Relaxed crystal structures

Zn8Se7S (F-43m), relaxed in r2SCAN:
{"group": "F-43m", "cell": {"a": 11.264}, "sites": [["Zn", "16e", 0.1252, 0.1252, 0.1252], ["Zn", "16e", 0.6216, 0.6216, 0.6216], ["Se", "4a", 0, 0, 0], ["Se", "24g", 0.5006, 0.25, 0.25], ["S", "4b", 0.5, 0.5, 0.5]]}

Cd8Se7S (F-43m), relaxed in r2SCAN:
{"group": "F-43m", "cell": {"a": 12.204}, "sites": [["Cd", "16e", 0.1253, 0.1253, 0.1253], ["Cd", "16e", 0.6218, 0.6218, 0.6218], ["Se", "4a", 0, 0, 0], ["Se", "24g", 0.5009, 0.25, 0.25], ["S", "4b", 0.5, 0.5, 0.5]]}

Hg8Se7S (F-43m), relaxed in r2SCAN:
{"group": "F-43m", "cell": {"a": 12.302}, "sites": [["Hg", "16e", 0.1253, 0.1253, 0.1253], ["Hg", "16e", 0.6217, 0.6217, 0.6217], ["Se", "4a", 0, 0, 0], ["Se", "24g", 0.5009, 0.25, 0.25], ["S", "4b", 0.5, 0.5, 0.5]]}

Zn8Te7S (F-43m), relaxed in r2SCAN:
{"group": "F-43m", "cell": {"a": 12.056}, "sites": [["Zn", "16e", 0.1256, 0.1256, 0.1256], ["Zn", "16e", 0.6166, 0.6166, 0.6166], ["Te", "4a", 0, 0, 0], ["Te", "24g", 0.501, 0.25, 0.25], ["S", "4b", 0.5, 0.5, 0.5]]}

Cd8Te7S (F-43m), relaxed in r2SCAN:
{"group": "F-43m", "cell": {"a": 12.946}, "sites": [["Cd", "16e", 0.1257, 0.1257, 0.1257], ["Cd", "16e", 0.6169, 0.6169, 0.6169], ["Te", "4a", 0, 0, 0], ["Te", "24g", 0.5018, 0.25, 0.25], ["S", "4b", 0.5, 0.5, 0.5]]}

Mg8Se7S (F-43m), relaxed in r2SCAN:
{"group": "F-43m", "cell": {"a": 11.822}, "sites": [["Mg", "16e", 0.1252, 0.1252, 0.1252], ["Mg", "16e", 0.6215, 0.6215, 0.6215], ["Se", "4a", 0, 0, 0], ["Se", "24g", 0.5007, 0.25, 0.25], ["S", "4b", 0.5, 0.5, 0.5]]}
